Relaxed structures: Fm-3m BaS(100) on F-43m YPtSb(110)

3 cells of BaS(100) on 2 of YPtSb(110), with [011] along [1-10]; the film is strained by +2.8% and −3.1% in the plane and +0.3% along its normal. The learned potential PET-MAD placed the film on the substrate, for up to three pairs of terminations. DFT then relaxed up to 6 Å on each side of the interface, with the rest of the substrate held and the rest of the film rigid, and the same atoms of each slab alone.

The interface (18 Ba, 20 Pt, 18 S, 20 Sb and 20 Y atoms), relaxed in r2SCAN+rVV10:
96
Lattice="4.6425 0 0 0 13.131 0 0 0 53.76" pbc="T T F"
Sb 2.32 6.561 6.893
Sb 2.32 13.127 6.893
Y 2.323 3.272 6.994
Y 2.323 9.838 6.994
Pt 0.002 4.957 7.188
Pt 0.002 11.523 7.188
Y 0 0.022 9.317
Pt 2.319 1.679 9.297
Sb 4.642 3.266 9.323
Y 0 6.588 9.317
Pt 2.319 8.244 9.297
Sb 4.642 9.832 9.323
Sb 2.321 0 11.635
Y 2.321 3.283 11.635
Pt 0 4.924 11.635
Sb 2.321 6.566 11.635
Y 2.321 9.848 11.635
Pt 0 11.49 11.635
Y 0 0 13.956
Pt 2.321 1.641 13.956
Sb 0 3.283 13.956
Y 0 6.566 13.956
Pt 2.321 8.207 13.956
Sb 0 9.848 13.956
Sb 2.321 0 16.277
Y 2.321 3.283 16.277
Pt 0 4.924 16.277
Sb 2.321 6.566 16.277
Y 2.321 9.848 16.277
Pt 0 11.49 16.277
Y 0 0 18.599
Pt 2.321 1.641 18.599
Sb 0 3.283 18.599
Y 0 6.566 18.599
Pt 2.321 8.207 18.599
Sb 0 9.848 18.599
Sb 2.321 0 20.92
Y 2.321 3.283 20.92
Pt 0 4.924 20.92
Sb 2.321 6.566 20.92
Y 2.321 9.848 20.92
Pt 0 11.49 20.92
Y 0 0 23.241
Pt 2.321 1.641 23.241
Sb 0 3.283 23.241
Y 0 6.566 23.241
Pt 2.321 8.207 23.241
Sb 0 9.848 23.241
Y 2.321 3.319 25.503
Pt 4.642 5.005 25.545
Pt 4.642 11.497 25.536
Sb 2.321 6.536 25.627
Y 2.321 9.808 25.611
Sb 2.321 13.021 25.55
Pt 2.32 1.611 27.569
Sb 4.641 3.218 27.752
Pt 2.32 8.171 27.804
Y 4.641 0.037 27.978
Sb 4.642 9.868 27.985
Y 4.641 6.42 28.071
Ba 2.318 3.12 30.616
S 4.639 0.67 30.696
S 4.639 5.532 30.749
Ba 2.318 11.572 30.893
Ba 2.318 7.65 31.08
S 4.639 9.6 31.383
S 2.317 3.075 33.915
Ba 4.638 0.871 34.005
Ba 4.638 5.268 34.057
S 2.317 11.868 34.124
S 2.317 7.409 34.209
Ba 4.638 9.662 34.294
S 4.638 0.881 37.333
Ba 2.316 3.07 37.333
S 4.638 5.258 37.333
Ba 2.316 7.447 37.333
S 4.638 9.635 37.333
Ba 2.316 11.824 37.333
Ba 4.638 0.881 40.537
S 2.316 3.07 40.537
Ba 4.638 5.258 40.537
S 2.316 7.447 40.537
Ba 4.638 9.635 40.537
S 2.316 11.824 40.537
Ba 2.32 3.075 43.746
Ba 2.32 7.452 43.746
Ba 2.32 11.829 43.746
S 4.639 0.887 43.754
S 4.639 5.264 43.754
S 4.639 9.642 43.754
Ba 4.64 0.882 46.882
S 2.318 3.071 46.877
Ba 4.64 5.259 46.882
S 2.318 7.449 46.877
Ba 4.64 9.636 46.882
S 2.318 11.825 46.877

The strained slab of Fm-3m BaS(100) alone (18 Ba and 18 S atoms), relaxed in r2SCAN+rVV10:
36
Lattice="4.6425 0 0 0 13.131 0 0 0 30.24" pbc="T T F"
S 4.634 0.871 7.178
Ba 2.313 3.058 7.174
S 4.634 5.248 7.178
Ba 2.313 7.435 7.174
S 4.634 9.625 7.178
Ba 2.313 11.812 7.174
Ba 4.632 0.871 10.308
S 2.309 3.062 10.3
Ba 4.632 5.248 10.308
S 2.309 7.439 10.3
Ba 4.632 9.625 10.308
S 2.309 11.816 10.3
S 4.631 0.868 13.517
Ba 2.31 3.057 13.517
S 4.631 5.245 13.517
Ba 2.31 7.434 13.517
S 4.631 9.622 13.517
Ba 2.31 11.811 13.517
Ba 4.631 0.868 16.721
S 2.31 3.057 16.721
Ba 4.631 5.245 16.721
S 2.31 7.434 16.721
Ba 4.631 9.622 16.721
S 2.31 11.811 16.721
S 4.633 0.874 19.938
Ba 2.314 3.062 19.93
S 4.633 5.251 19.938
Ba 2.314 7.439 19.93
S 4.633 9.628 19.938
Ba 2.314 11.816 19.93
Ba 4.634 0.869 23.066
S 2.312 3.058 23.06
Ba 4.634 5.246 23.066
S 2.312 7.435 23.06
Ba 4.634 9.623 23.066
S 2.312 11.812 23.06
